Relaxed structures: Fm-3m YSb(100) on Fd-3m Ge(100)

4 cells of YSb(100) on 5 of Ge(100), with [01-1] along [01-3]; the film is strained by +2.2% and +2.2% in the plane and −0.4% along its normal. The learned potential PET-MAD placed the film on the substrate, for up to three pairs of terminations. DFT then relaxed up to 6 Å on each side of the interface, with the rest of the substrate held and the rest of the film rigid, and the same atoms of each slab alone.

The interface (80 Ge, 10 H, 16 Sb and 16 Y atoms), relaxed in r2SCAN+rVV10:
122
Lattice="4.0008 8.0016 0 -8.0016 4.0008 0 0 0 48" pbc="T T F"
H -2.807 2.016 7.073
H -1.188 2.007 7.078
H -6.807 6.016 7.073
H -5.189 6.008 7.078
H -2.807 6.016 7.073
H -1.188 6.008 7.078
H 1.194 6.016 7.073
H 2.812 6.008 7.078
H -2.807 10.017 7.073
H -1.188 10.009 7.078
Ge -3.996 2.009 8.017
Ge 0.005 2.009 8.017
Ge -3.996 6.01 8.017
Ge 0.005 6.01 8.017
Ge -3.996 10.011 8.017
Ge 0.003 0.008 9.395
Ge -3.997 4.009 9.395
Ge 0.003 4.009 9.395
Ge -3.997 8.01 9.395
Ge 0.003 8.01 9.395
Ge -5.998 4.005 10.804
Ge -1.997 4.005 10.804
Ge 2.004 4.005 10.804
Ge -1.997 8.006 10.804
Ge 2.004 8.006 10.804
Ge -1.999 2.005 12.225
Ge -6 6.005 12.225
Ge -1.999 6.005 12.225
Ge 2.001 6.005 12.225
Ge -2 10.006 12.225
Ge -4.001 2 13.641
Ge 0 2 13.641
Ge -4.001 6.001 13.641
Ge 0 6.001 13.641
Ge -4.001 10.002 13.641
Ge 0 0 15.056
Ge -4.001 4.001 15.056
Ge 0 4.001 15.056
Ge -4.001 8.002 15.056
Ge 0 8.002 15.056
Ge -6.001 4.001 16.47
Ge -2 4.001 16.47
Ge 2 4.001 16.47
Ge -2 8.002 16.47
Ge 2 8.002 16.47
Ge -2 2 17.885
Ge -6.001 6.001 17.885
Ge -2 6.001 17.885
Ge 2 6.001 17.885
Ge -2 10.002 17.885
Ge -4.001 2 19.299
Ge 0 2 19.299
Ge -4.001 6.001 19.299
Ge 0 6.001 19.299
Ge -4.001 10.002 19.299
Ge 0 0 20.714
Ge -4.001 4.001 20.714
Ge 0 4.001 20.714
Ge -4.001 8.002 20.714
Ge 0 8.002 20.714
Ge -6.001 4.001 22.128
Ge -2 4.001 22.128
Ge 2 4.001 22.128
Ge -2 8.002 22.128
Ge 2 8.002 22.128
Ge -2 2 23.543
Ge -6.001 6.001 23.543
Ge -2 6.001 23.543
Ge 2 6.001 23.543
Ge -2 10.002 23.543
Ge -0.001 1.921 24.9
Ge -0.008 6.044 24.949
Ge -4.014 2.044 24.976
Ge -3.98 6.006 24.987
Ge -3.982 9.918 24.97
Ge 0.013 3.952 26.193
Ge -4.003 11.93 26.322
Ge -3.997 4.035 26.438
Ge -0.028 8.057 26.408
Ge -3.949 7.949 26.496
Ge -1.879 3.95 27.732
Ge 1.924 4.001 27.687
Ge 2.015 7.992 27.736
Ge -6.056 3.987 27.809
Ge -1.945 8.026 28.044
Ge 1.564 5.981 29.04
Ge -1.508 1.974 29.144
Ge -0.973 5.837 29.071
Ge -6.631 6.038 29.073
Ge -1.489 10.143 29.331
Sb -5.189 6.413 31.407
Sb -3.256 10.503 31.476
Sb -1.244 4.559 31.574
Y -2.182 7.55 31.584
Y -0.288 1.515 31.665
Y -4.169 3.338 31.664
Sb 0.774 8.383 31.69
Y 1.779 5.476 31.804
Sb -0.197 1.488 34.726
Sb -4.184 3.481 34.715
Y -1.195 4.509 34.692
Y -5.222 6.452 34.657
Sb -2.239 7.471 34.686
Y 0.809 8.485 34.699
Y -3.155 10.464 34.658
Sb 1.84 5.458 34.789
Sb -1.199 4.473 37.747
Sb -5.199 6.473 37.747
Sb 0.802 8.474 37.747
Sb -3.199 10.474 37.747
Y -0.194 1.47 37.818
Y -4.195 3.47 37.818
Y 1.806 5.471 37.818
Y -2.195 7.471 37.818
Y -1.201 4.47 40.722
Y -5.202 6.47 40.722
Y 0.799 8.471 40.722
Y -3.202 10.471 40.722
Sb -0.2 1.47 40.951
Sb -4.201 3.47 40.951
Sb 1.8 5.471 40.951
Sb -2.201 7.471 40.951

The strained slab of Fm-3m YSb(100) alone (16 Sb and 16 Y atoms), relaxed in r2SCAN+rVV10:
32
Lattice="4.0008 8.0016 0 -8.0016 4.0008 0 0 0 23.04" pbc="T T F"
Sb -1.151 4.417 6.8
Sb -5.152 6.417 6.8
Sb 0.85 8.418 6.8
Sb -3.151 10.418 6.8
Y -0.151 1.416 7.026
Y -4.151 3.416 7.026
Y 1.85 5.416 7.026
Y -2.151 7.417 7.026
Y -1.149 4.414 9.935
Y -5.149 6.415 9.935
Y 0.851 8.415 9.935
Y -3.149 10.415 9.935
Sb -0.149 1.414 10.021
Sb -4.15 3.414 10.021
Sb 1.852 5.414 10.021
Sb -2.149 7.415 10.021
Sb -1.149 4.412 13.025
Sb -5.149 6.412 13.025
Sb 0.852 8.412 13.025
Sb -3.149 10.413 13.025
Y -0.145 1.409 13.095
Y -4.145 3.409 13.095
Y 1.856 5.409 13.095
Y -2.145 7.41 13.095
Y -1.151 4.409 15.999
Y -5.152 6.409 15.999
Y 0.849 8.409 15.999
Y -3.152 10.41 15.999
Sb -0.15 1.409 16.229
Sb -4.151 3.409 16.229
Sb 1.85 5.41 16.229
Sb -2.151 7.41 16.229
